Relaxed structures from a DFT study of gaseous SbCl3(PH3); name: trichloro(phosphine)antimony

They can include metastable forms and fragments. An ion may have rearranged or come apart. Learned potentials proposed many of the starting structures.

The neutral form of SbCl3(PH3) (3 Cl, 3 H, 1 P and 1 Sb atoms, singlet), relaxed in ωB97X-D3(BJ):
8
pbc="F F F"
Sb -0.497 -1.63 -0.576
Cl -2.169 -3.265 -0.739
Cl -1.822 0.091 -1.425
Cl -0.867 -1.204 1.689
P 1.188 1.021 0.076
H 2.153 1.126 1.101
H 1.773 1.977 -0.784
H 0.24 1.885 0.658

The cation of SbCl3(PH3) (3 Cl, 3 H, 1 P and 1 Sb atoms, charge +1, doublet), relaxed in ωB97X-D3(BJ):
8
pbc="F F F"
Sb -0.819 -2.282 -0.714
Cl -2.589 -1.028 0.03
Cl 0.181 -0.451 -1.93
Cl 0.528 -1.906 1.141
P 0.75 1.091 0.163
H 1.607 1.226 1.268
H 0.901 2.249 -0.611
H -0.558 1.102 0.653

The anion of SbCl3(PH3) (3 Cl, 3 H, 1 P and 1 Sb atoms, charge -1, doublet), relaxed in ωB97X-D3(BJ):
8
pbc="F F F"
Sb -1.168 -1.974 0.092
Cl -2.133 -3.105 -1.996
Cl -2.366 0.001 -0.439
Cl -0.245 -0.797 2.211
P 1.743 0.978 -0.057
H 1.724 1.597 1.213
H 2.088 2.175 -0.746
H 0.358 1.125 -0.278

The neutral form of SbCl2(PH3) (2 Cl, 3 H, 1 P and 1 Sb atoms, doublet), relaxed in ωB97X-D3(BJ):
7
pbc="F F F"
Sb 0.006 1.276 -1.594
Cl 0.832 1.964 -3.682
Cl 1.437 -0.564 -1.379
P -0.622 -0.289 1.275
H -1.424 -0.256 2.439
H 0.603 -0.474 1.949
H -0.831 -1.656 0.993

The cation of SbCl2(PH3) (2 Cl, 3 H, 1 P and 1 Sb atoms, charge +1, singlet), relaxed in ωB97X-D3(BJ):
7
pbc="F F F"
Sb 1.129 1.335 -0.481
Cl -0.456 1.379 -2.143
Cl 2.269 -0.555 -1.116
P -0.477 -0.266 0.767
H -1.677 0.306 1.212
H 0.059 -0.918 1.885
H -0.847 -1.281 -0.123

The anion of SbCl2(PH3) (2 Cl, 3 H, 1 P and 1 Sb atoms, charge -1, singlet), relaxed in ωB97X-D3(BJ):
7
pbc="F F F"
Sb 1.746 -0.567 -0.255
Cl 1.42 1.032 2.024
Cl 0.823 -1.764 -2.351
P -0.53 0.186 0.097
H -0.809 1.563 0.099
H -1.209 -0.188 1.269
H -1.442 -0.261 -0.883
